Relaxed crystal structures

Gd2CdS4 (I-42d), relaxed in PBE:
{"group": "I-42d", "cell": {"a": 9.284, "c": 8.282}, "sites": [["Cd", "4a", 0, 0, 0], ["Gd", "8d", 0.2733, 0.25, 0.125], ["S", "16e", 0.0502, 0.2574, 0.8922]]}

Gd2CdS4 (Fd-3m), relaxed in PBE:
{"group": "Fd-3m", "origin": 2, "cell": {"a": 11.389}, "sites": [["Cd", "8a", 0.125, 0.125, 0.125], ["Gd", "16d", 0.5, 0.5, 0.5], ["S", "32e", 0.2567, 0.2567, 0.2567]]}

GdCrS3 (Cmcm), relaxed in PBE:
{"group": "Cmcm", "cell": {"a": 3.694, "b": 11.421, "c": 8.904}, "sites": [["Gd", "4c", 0, 0.2482, 0.25], ["Cr", "4a", 0, 0, 0], ["S", "4c", 0, 0.9259, 0.25], ["S", "8f", 0, 0.6358, 0.4529]]}

GdCrS3 (Pnma), relaxed in PBE:
{"group": "Pnma", "cell": {"a": 6.832, "b": 9.076, "c": 6.218}, "sites": [["Gd", "4c", 0.1032, 0.25, 0.958], ["Cr", "4b", 0, 0, 0.5], ["S", "4c", 0.4727, 0.25, 0.1215], ["S", "8d", 0.312, 0.0545, 0.6774]]}

GdCdCrS4 (Imma), relaxed in PBE:
{"group": "Imma", "cell": {"a": 7.762, "b": 7.577, "c": 10.863}, "sites": [["Cr", "4a", 0, 0, 0], ["Gd", "4d", 0.25, 0.25, 0.75], ["Cd", "4e", 0, 0.25, 0.3753], ["S", "8h", 0, -0.0036, 0.2239], ["S", "8i", 0.2097, 0.25, 0.0028]]}

Eu4CdS5 (I4/m), relaxed in PBE:
{"group": "I4/m", "cell": {"a": 9.311, "c": 5.787}, "sites": [["Cd", "2a", 0, 0, 0], ["Eu", "8h", 0.2017, 0.397, 0], ["S", "2b", 0, 0, 0.5], ["S", "8h", 0.3076, 0.1035, 0]]}
